Relaxed surfaces of CeAuZn (Pnma)

Miller indices refer to the conventional cell with roughly a = 7.2 Å, b = 4.6 Å, c = 8.0 Å. A slab's termination, or an adsorbate's site, needn't be the most stable one. Unless it was free, the lattice is the bulk crystal's, which may come from another functional.

A (210) slab with O added as an adsorbate (12 Au, 12 Ce, 1 O and 12 Zn atoms, net moment 0.2 μB), relaxed in RPBE with the first 18 atoms held:
37
Lattice="8.1453 0 0 0 11.7955 0 0 0 22.8735" pbc="T T F"
Ce 2.238 3.105 6.735
Ce 1.835 9.003 6.735
Au 0.839 0.218 6.799
Au 3.234 6.116 6.799
Zn 0.565 5.833 6.903
Zn 3.508 11.731 6.903
Zn 7.421 2.251 7.714
Zn 4.797 8.148 7.714
Au 4.78 2.01 8.14
Ce 5.9 5.124 8.087
Au 7.438 7.907 8.14
Ce 6.318 11.022 8.087
Au 0.665 3.999 9.303
Au 3.408 9.896 9.303
Ce 1.911 0.944 9.56
Zn 3.366 3.819 9.614
Ce 2.162 6.842 9.56
Zn 0.707 9.716 9.614
Ce 6.164 2.807 10.832
Zn 7.435 5.799 10.799
Ce 6.025 8.718 10.853
Au 7.457 11.647 10.91
Au 4.716 5.718 11.011
Zn 4.716 11.588 11.029
Au 3.401 1.773 12.229
Zn 0.753 1.847 12.276
Ce 1.937 4.716 12.298
Au 0.623 7.635 12.281
Zn 3.274 7.661 12.472
Ce 1.87 10.627 12.713
Au 7.335 3.611 13.536
Au 4.853 9.527 13.529
Ce 6.082 6.468 13.629
Zn 4.674 3.582 13.666
Ce 6.563 0.412 13.805
Zn 7.463 9.179 13.973
O 0.232 11.055 14.176

A (210) slab with O added as an adsorbate (12 Au, 12 Ce, 1 O and 12 Zn atoms, net moment 0.1 μB), relaxed in RPBE with the first 18 atoms held:
37
Lattice="8.1453 0 0 0 11.7955 0 0 0 22.8735" pbc="T T F"
Ce 2.238 3.105 6.735
Ce 1.835 9.003 6.735
Au 0.839 0.218 6.799
Au 3.234 6.116 6.799
Zn 0.565 5.833 6.903
Zn 3.508 11.731 6.903
Zn 7.421 2.251 7.714
Zn 4.797 8.148 7.714
Au 4.78 2.01 8.14
Ce 5.9 5.124 8.087
Au 7.438 7.907 8.14
Ce 6.318 11.022 8.087
Au 0.665 3.999 9.303
Au 3.408 9.896 9.303
Ce 1.911 0.944 9.56
Zn 3.366 3.819 9.614
Ce 2.162 6.842 9.56
Zn 0.707 9.716 9.614
Zn 7.449 5.875 10.712
Zn 4.762 11.751 10.729
Ce 6.239 2.803 10.803
Ce 5.969 8.705 10.802
Au 4.762 5.656 11.047
Au 7.452 11.52 11.131
Au 3.342 1.913 12.049
Au 0.751 7.669 12.234
Ce 1.768 4.562 12.259
Zn 0.686 1.497 12.592
Ce 2.419 10.494 12.628
Zn 3.361 7.298 12.701
Zn 4.613 3.853 13.429
Zn 7.609 9.732 13.409
Au 7.263 3.417 13.6
Ce 6.439 6.429 13.652
Au 5.083 9.023 13.718
Ce 5.528 0.499 13.808
O 3.757 11.246 14.18

A (210) slab (12 Au, 12 Ce and 12 Zn atoms), relaxed in RPBE with the first 18 atoms held:
36
Lattice="8.1453 0 0 0 11.7955 0 0 0 22.8735" pbc="T T F"
Ce 2.238 3.105 6.735
Ce 1.835 9.003 6.735
Au 0.839 0.218 6.799
Au 3.234 6.116 6.799
Zn 0.565 5.833 6.903
Zn 3.508 11.731 6.903
Zn 7.421 2.251 7.714
Zn 4.797 8.148 7.714
Au 4.78 2.01 8.14
Ce 5.9 5.124 8.087
Au 7.438 7.907 8.14
Ce 6.318 11.022 8.087
Au 0.665 3.999 9.303
Au 3.408 9.896 9.303
Ce 1.911 0.944 9.56
Zn 3.366 3.819 9.614
Ce 2.162 6.842 9.56
Zn 0.707 9.716 9.614
Ce 6.24 2.814 10.817
Zn 7.44 5.838 10.759
Ce 5.981 8.712 10.82
Zn 4.782 11.735 10.759
Au 4.738 5.655 11.073
Au 7.484 11.553 11.072
Au 3.372 1.744 12.236
Au 0.707 7.643 12.235
Ce 1.829 4.527 12.286
Ce 2.251 10.425 12.287
Zn 0.732 1.504 12.658
Zn 3.347 7.401 12.662
Zn 4.642 3.814 13.477
Zn 7.583 9.711 13.477
Ce 5.918 0.643 13.639
Au 7.311 3.531 13.578
Ce 6.31 6.541 13.638
Au 4.913 9.429 13.583
